Relaxed structures from a DFT study of a regular Zn-O bond near the interface of amorphous HfO2 on amorphous InGaZn4O7

They can include metastable forms and reference structures, such as a clean host or a free molecule. Learned potentials proposed many of the starting structures, and made any amorphous part.

A reaction's end (Ga11H2Hf40In11O158Zn44), relaxed in HSE06:
266
Lattice="11 0 0 0 11 0 0 0 26.5684" pbc="T T T"
O 4.413 8.633 0.097
O 10.96 7.125 0.545
O 2.969 6.496 0.63
In 1.476 2.529 0.854
O 6.797 8.983 0.881
O 9.731 9.508 0.869
Zn 0.175 10.801 1.041
Zn 7.35 7.11 1.093
O 6.176 5.553 1.304
Zn 5.896 1.81 1.42
Zn 2.872 8.396 1.376
O 1.321 4.496 1.471
O 1.877 9.985 1.486
In 8.001 10.525 1.549
O 5.163 10.993 1.491
Zn 4.417 6.015 1.94
O 10.87 1.598 2.011
Zn 3.329 0.084 2.175
Zn 10.18 7.923 2.187
O 7.817 1.446 2.266
O 2.623 1.881 2.484
Zn 5.562 9.185 2.454
O 5.37 3.254 2.572
O 8.884 4.124 2.691
Zn 6.903 4.373 2.704
Ga 9.302 2.365 2.759
O 8.434 7.243 2.775
O 4.265 7.839 2.808
Zn 1.478 5.189 3.229
O 3.459 5.469 3.623
O 7.065 9.966 3.554
Zn 0.984 1.856 3.728
In 3.732 3.229 3.75
O 0.109 6.505 3.67
O 10.275 9.164 3.927
O 3.989 10.567 4.013
In 9.028 5.701 4.129
Zn 5.785 0.214 4.405
O 1.727 3.546 4.441
Zn 8.21 8.658 4.404
O 9.959 1.872 4.491
Ga 3.704 7.141 4.497
O 7.068 4.877 4.625
O 2.209 8.338 4.618
Zn 10.135 10.935 4.73
Ga 0.413 7.938 4.792
O 5.008 2.077 5.038
O 1.279 0.307 5.104
Ga 2.74 10.038 5.189
Zn 6.352 3.369 5.516
O 8.26 7.189 5.664
O 5.056 7.415 5.686
Zn 1.001 4.651 5.947
O 10.005 4.94 5.861
Zn 9.543 3.041 6.1
Zn 6.505 6.143 6.094
O 8.899 10.44 6.128
O 2.263 6.017 6.43
O 6.016 10.855 6.385
O 0.041 7.925 6.58
Ga 1.181 1.328 6.673
O 7.756 2.421 6.75
Zn 4.661 1.298 6.774
Zn 5.345 8.993 6.789
O 0.425 2.957 6.94
O 5.345 4.521 6.906
O 3.333 9.563 6.892
Ga 7.676 0.514 6.97
In 9.438 6.554 7.323
O 2.846 1.15 7.429
Zn 10.154 9.554 7.37
Zn 3.677 5.264 7.522
O 0.145 0.242 7.737
Zn 1.893 7.536 7.656
O 7.616 5.529 7.997
In 6.567 3.663 8.445
O 6.324 8.335 8.384
O 5.249 2.017 8.498
Ga 2.658 10.431 8.484
Zn 0.631 3.875 8.738
O 10.672 5.572 8.734
O 7.696 0.254 8.777
O 9.372 8.379 8.758
O 3.496 6.859 8.908
O 1.476 9.033 8.864
O 2.594 4.112 8.954
Zn 3.313 2.322 9.222
Ga 0.252 0.896 9.465
Zn 4.614 8.332 9.504
In 6.724 6.455 9.627
O 4.195 10.23 9.615
Zn 5.726 0.551 9.652
O 2.047 0.732 9.842
O 10.682 2.562 9.819
In 7.68 9.339 9.826
O 5.359 4.876 10.042
In 10.912 8.911 10.287
O 7.368 3.12 10.418
O 10.128 10.845 10.406
Zn 8.252 1.356 10.455
In 3.318 5.466 10.491
Ga 10.248 5.912 10.463
O 8.41 6.113 10.885
O 6.06 7.98 10.888
O 4.102 2.024 11.029
O 0.495 7.111 11.089
O 6.896 10.986 11.121
Zn 5.578 3.314 11.379
O 8.91 8.849 11.5
In 3.354 10.965 11.542
Zn 8.39 4.282 11.682
O 10.396 4.545 11.702
Zn 10.763 2.625 11.777
O 1.628 9.802 11.95
O 2.305 4.555 12.115
O 3.704 6.904 12.068
Zn 2.054 7.947 12.166
Zn 9.407 10.604 12.244
O 9.071 1.589 12.318
Zn 2.824 2.64 12.471
Zn 8.264 7.364 12.567
Ga 5.171 7.911 12.602
O 4.725 9.72 12.627
O 1.039 1.847 12.962
Zn 0.56 5.443 13.044
Zn 6.382 10.795 12.985
O 5.064 3.93 13.147
O 6.516 6.949 13.449
O 3.722 0.969 13.474
O 8.123 4.1 13.595
Zn 3.48 5.065 13.642
Zn 1.082 10.854 13.672
O 1.409 7.102 13.781
O 6.535 1.603 13.87
Ga 8.26 2.273 13.89
O 9.554 6.675 13.882
O 10.236 9.965 13.862
Zn 6.38 4.94 14.152
Zn 10.771 8.111 14.326
O 7.211 9.555 14.282
O 2.928 3.179 14.584
O 10.883 4.267 14.554
Zn 4.103 10.181 14.582
O 4.538 8.151 14.748
Hf 4.771 2.158 14.816
O 2.203 9.681 14.891
Hf 1.051 2.678 14.968
O 9.357 1.564 15.196
Hf 9.294 5.276 15.35
O 3.108 5.715 15.439
Hf 2.598 7.668 15.43
Hf 8.794 10.304 15.36
Hf 6.548 7.815 15.517
O 1.031 0.821 15.554
O 7.33 5.927 15.651
O 4.944 0.418 15.931
O 5.333 3.895 15.866
O 8.527 8.348 16.111
O 0.676 7.927 16.17
O 8.237 3.781 16.264
O 7.616 0.426 16.558
O 10.31 9.981 16.593
O 1.485 3.451 16.814
Hf 1.335 10.248 16.823
O 5.398 6.547 17.013
O 3.734 2.297 17.052
Hf 3.311 4.492 17.055
O 5.971 8.988 17.085
Hf 8.726 2.079 17.232
O 9.851 6.017 17.158
O 2.931 8.746 17.19
H 2.988 1.604 17.325
Hf 6.597 4.75 17.37
Hf 10.131 8.028 17.471
Hf 5.948 10.907 17.648
H 4.433 2.098 17.72
O 1.995 0.797 17.969
O 10.143 3.488 18.18
Hf 4.458 7.846 18.203
O 10.178 1.009 18.26
O 7.246 2.875 18.347
O 2.956 6.142 18.258
O 4.872 4.24 18.441
Hf 0.821 2.352 18.523
O 0.368 9.424 18.639
O 7.679 5.876 18.773
O 8.784 8.681 18.916
O 7.513 0.278 19.014
O 4.733 9.835 18.961
O 5.083 1.476 19.139
O 2.302 3.776 19.191
Hf 9.517 5.125 19.224
O 0.325 6.902 19.344
Hf 9.384 10.609 19.57
O 5.642 7.401 19.838
Hf 1.863 5.685 20.026
Hf 4.174 3.262 20.086
Hf 7.206 1.998 20.304
Hf 7.666 7.694 20.271
O 8.604 3.688 20.449
Hf 1.088 8.768 20.361
O 0.619 2.01 20.524
O 2.807 7.577 20.522
O 2.396 10.332 20.533
Hf 4.354 10.971 20.515
O 10.944 4.689 20.728
O 8.994 1.156 20.81
O 9.003 6.442 20.936
O 3.336 1.676 21.145
O 5.885 3.411 21.097
O 10.89 10.348 21.051
O 3.562 4.992 21.154
O 8.363 9.537 21.277
O 6.151 0.529 21.393
Hf 10.001 2.756 21.578
Hf 4.704 7.418 21.663
Hf 1.586 0.722 21.828
O 4.71 9.468 21.88
O 6.717 8.009 22.14
O 10.963 8.009 22.069
O 1.418 5.984 22.289
Hf 10.243 5.907 22.453
O 5.741 5.902 22.625
O 7.845 2.526 22.666
Hf 6.595 10.066 22.699
Hf 9.881 9.867 22.836
O 10.852 1.177 22.936
Hf 6.558 4.087 22.948
O 1.756 3.305 22.985
O 1.674 9.739 22.991
Hf 2.973 4.73 23.124
O 10.31 3.961 23.199
O 3.553 7.282 23.336
O 8.277 5.505 23.41
Hf 1.524 7.734 23.474
O 8.287 10.897 23.547
O 4.632 3.516 23.62
O 2.362 1.026 23.766
O 8.838 8.286 23.785
Hf 7.121 7.093 24.078
O 5.74 0.61 24.208
Hf 0.557 2.486 24.485
O 10.96 6.728 24.474
O 6.057 8.905 24.473
Hf 7.765 1.525 24.637
O 10.811 9.654 24.71
Hf 4.068 1.915 24.837
O 7.195 3.6 24.943
Zn 9.152 4.154 24.887
O 2.461 5.698 24.852
Hf 1.859 10.456 24.981
O 9.552 2.117 25.089
O 5.607 6.137 25.235
O 2.168 8.437 25.276
Hf 3.92 7.179 25.445
O 2.411 2.909 25.609
Hf 9.856 8.107 25.641
O 3.681 0.045 25.724
O 0.001 4.115 25.741
O 8.2 7.001 25.894
O 0.826 0.891 26.034
Hf 5.573 10.203 26.034
Zn 5.926 4.419 26.242
O 7.298 0.391 26.289
O 5.138 2.613 26.35
Hf 1.103 5.651 26.402

A reaction's end (Ga11H2Hf40In11O158Zn44), relaxed in HSE06:
266
Lattice="11 0 0 0 11 0 0 0 26.5684" pbc="T T T"
O 4.403 8.589 0.107
O 2.959 6.452 0.629
O 10.953 7.097 0.551
In 1.485 2.505 0.842
O 6.773 8.947 0.909
O 9.716 9.483 0.884
Zn 0.162 10.777 1.044
Zn 7.34 7.081 1.099
O 6.164 5.529 1.312
Zn 5.895 1.765 1.419
Zn 2.865 8.355 1.406
O 1.296 4.465 1.455
O 1.869 9.955 1.465
O 5.155 10.951 1.508
In 7.977 10.489 1.565
O 10.873 1.572 2.012
Zn 4.417 6.016 1.968
Zn 3.319 0.048 2.173
Zn 10.17 7.9 2.187
O 7.825 1.411 2.272
O 2.627 1.855 2.469
Zn 5.528 9.132 2.49
O 5.396 3.203 2.582
O 8.888 4.1 2.681
Zn 6.906 4.345 2.7
Ga 9.304 2.342 2.755
O 8.428 7.217 2.778
O 4.214 7.8 2.866
Zn 1.475 5.159 3.204
O 3.457 5.405 3.604
O 7.033 9.937 3.574
Zn 0.985 1.828 3.718
In 3.739 3.194 3.736
O 0.11 6.488 3.668
O 10.243 9.151 3.935
O 3.962 10.577 4.035
In 9.038 5.675 4.12
Zn 5.765 0.18 4.435
O 1.726 3.513 4.426
Zn 8.194 8.635 4.399
O 9.951 1.864 4.495
O 7.085 4.86 4.621
Ga 3.601 7.037 4.599
O 2.173 8.346 4.592
Zn 10.113 10.928 4.731
Ga 0.391 7.933 4.788
O 5.018 2.064 5.049
O 1.254 0.291 5.103
Ga 2.715 10.02 5.193
Zn 6.368 3.352 5.511
O 8.269 7.173 5.663
O 5.03 7.384 5.704
Zn 1.037 4.66 5.903
O 10.033 4.936 5.858
Zn 9.556 3.035 6.101
Zn 6.506 6.138 6.07
O 8.875 10.433 6.132
O 2.359 6.074 6.228
O 5.98 10.829 6.427
O 0.069 7.929 6.594
Ga 1.18 1.322 6.665
Zn 4.667 1.32 6.791
O 7.759 2.41 6.76
Zn 5.289 8.944 6.847
O 0.455 2.969 6.929
O 5.359 4.508 6.894
O 3.242 9.475 6.915
Ga 7.653 0.501 6.978
In 9.448 6.548 7.31
O 2.851 1.102 7.401
Zn 3.704 5.319 7.449
Zn 10.143 9.559 7.358
Zn 1.99 7.666 7.56
O 0.116 0.262 7.734
O 7.627 5.535 7.997
O 6.249 8.336 8.448
O 5.228 2.045 8.53
In 6.568 3.686 8.453
Ga 2.654 10.445 8.516
Zn 0.63 3.888 8.72
O 10.675 5.584 8.723
O 9.33 8.399 8.749
O 7.668 0.262 8.792
O 3.485 6.876 8.766
O 2.593 4.15 8.9
O 1.46 9.066 8.919
Zn 3.297 2.361 9.223
Ga 0.253 0.92 9.457
Zn 5.747 0.542 9.621
In 6.739 6.507 9.606
O 4.199 10.246 9.64
Zn 4.548 8.303 9.684
O 2.051 0.79 9.82
O 10.689 2.59 9.823
In 7.662 9.377 9.872
O 5.362 4.939 10.041
In 10.836 8.928 10.252
O 7.359 3.155 10.441
In 3.315 5.536 10.405
Ga 10.238 5.927 10.444
O 10.117 10.905 10.421
Zn 8.24 1.389 10.508
O 8.417 6.137 10.88
O 6.254 8.054 10.955
O 4.026 2.12 11.067
O 0.466 7.143 11.096
O 6.888 0.059 11.159
Zn 5.549 3.363 11.372
O 8.962 8.91 11.519
In 3.414 0.054 11.555
O 3.762 7.342 11.555
Zn 8.394 4.322 11.698
O 10.424 4.571 11.689
Zn 10.739 2.64 11.774
Zn 2.057 8.089 12.041
O 1.668 9.955 11.979
O 2.401 4.725 12.113
Zn 9.464 10.654 12.283
O 9.075 1.629 12.392
Zn 2.77 2.698 12.529
Zn 8.211 7.424 12.539
Ga 5.196 8.02 12.579
O 4.793 9.833 12.665
Zn 0.657 5.569 12.915
O 0.972 1.89 13.046
Zn 6.446 10.903 13.06
O 5.053 3.918 13.159
O 6.45 6.946 13.44
O 3.707 1.025 13.52
O 8.163 4.177 13.617
O 1.509 7.228 13.68
Zn 1.168 10.899 13.676
Zn 3.471 4.968 13.772
O 9.501 6.822 13.891
O 10.29 10.053 13.92
O 6.624 1.666 14.002
Ga 8.34 2.358 13.993
Zn 6.372 4.955 14.161
Zn 10.831 8.151 14.294
O 7.261 9.533 14.274
O 2.789 3.24 14.543
O 10.961 4.551 14.493
Zn 4.105 10.238 14.595
O 4.523 8.184 14.697
Hf 4.734 2.234 14.866
Hf 0.804 2.839 14.973
O 2.186 9.755 14.965
O 9.723 1.949 15.237
Hf 9.276 5.377 15.319
Hf 2.597 7.695 15.393
Hf 8.838 10.181 15.426
O 3.096 5.756 15.486
Hf 6.532 7.838 15.5
O 7.339 5.987 15.648
O 1.37 0.991 15.776
O 5.37 4.013 15.795
O 5.009 0.445 15.928
H 2.233 1.331 16.117
O 0.682 7.81 16.137
O 8.551 8.34 16.175
O 8.237 3.839 16.275
O 7.76 0.502 16.478
O 10.438 9.955 16.586
O 3.644 2.365 16.742
O 1.356 3.53 16.804
O 5.426 6.599 16.999
Hf 1.427 10.189 16.992
Hf 3.256 4.463 17.064
O 6.005 9.041 17.052
O 9.833 5.992 17.172
O 2.942 8.721 17.199
Hf 8.785 2.16 17.28
Hf 6.601 4.777 17.363
H 4.02 1.867 17.475
Hf 10.207 7.965 17.517
Hf 5.995 10.964 17.633
O 1.982 0.668 18.185
Hf 4.496 7.854 18.201
O 10.209 0.976 18.25
O 10.145 3.459 18.276
O 2.986 6.147 18.316
O 7.274 2.916 18.371
O 4.867 4.225 18.384
Hf 0.883 2.288 18.512
O 0.447 9.317 18.669
O 7.682 5.904 18.792
O 8.829 8.685 18.925
O 4.763 9.858 18.917
O 7.553 0.319 18.976
O 5.081 1.46 19.108
O 2.331 3.751 19.127
Hf 9.531 5.137 19.247
O 0.273 6.814 19.308
Hf 9.39 10.619 19.582
O 5.636 7.413 19.845
Hf 4.2 3.216 20.023
Hf 1.871 5.657 20.025
Hf 7.224 2.016 20.331
Hf 7.678 7.69 20.265
Hf 1.109 8.761 20.444
O 0.646 2.005 20.518
O 8.598 3.71 20.515
Hf 4.368 10.966 20.494
O 2.778 7.537 20.595
O 2.422 10.291 20.602
O 9.015 1.173 20.809
O 10.947 4.668 20.757
O 9.004 6.443 20.957
O 3.351 1.662 21.128
O 5.875 3.413 21.081
O 10.895 10.342 21.056
O 3.523 4.91 21.156
O 8.363 9.544 21.279
O 6.167 0.51 21.367
Hf 10.045 2.765 21.563
Hf 4.71 7.411 21.685
Hf 1.604 0.73 21.841
O 4.731 9.458 21.865
O 6.732 7.992 22.143
O 10.966 7.971 22.082
O 1.411 5.932 22.316
Hf 10.225 5.886 22.479
O 5.736 5.889 22.622
O 7.78 2.481 22.674
Hf 6.605 10.05 22.689
O 10.85 1.145 22.94
O 1.712 3.202 22.94
Hf 9.899 9.856 22.858
Hf 6.538 4.067 22.954
O 1.626 9.692 23.009
Hf 2.923 4.636 23.109
O 10.293 3.932 23.215
O 8.269 5.48 23.426
O 3.571 7.305 23.36
Hf 1.537 7.679 23.49
O 4.616 3.48 23.618
O 8.292 10.873 23.558
O 2.389 0.963 23.77
O 8.854 8.258 23.786
Hf 7.122 7.078 24.083
O 5.732 0.585 24.205
Hf 0.523 2.447 24.498
O 10.955 6.699 24.491
O 6.07 8.89 24.476
Hf 7.74 1.498 24.639
Hf 4.07 1.872 24.84
O 2.451 5.671 24.825
O 10.788 9.659 24.75
Zn 9.132 4.127 24.901
O 7.182 3.576 24.953
Hf 1.853 10.414 24.997
O 9.532 2.085 25.1
O 5.611 6.109 25.237
O 2.147 8.396 25.296
Hf 3.917 7.134 25.455
O 2.397 2.892 25.576
O 3.677 0.011 25.744
O 10.987 4.089 25.739
Hf 9.853 8.089 25.653
O 8.192 6.995 25.903
O 0.825 0.871 26.038
Hf 5.563 10.161 26.049
O 7.275 0.362 26.3
Zn 5.911 4.39 26.253
O 5.122 2.583 26.359
Hf 1.093 5.63 26.388
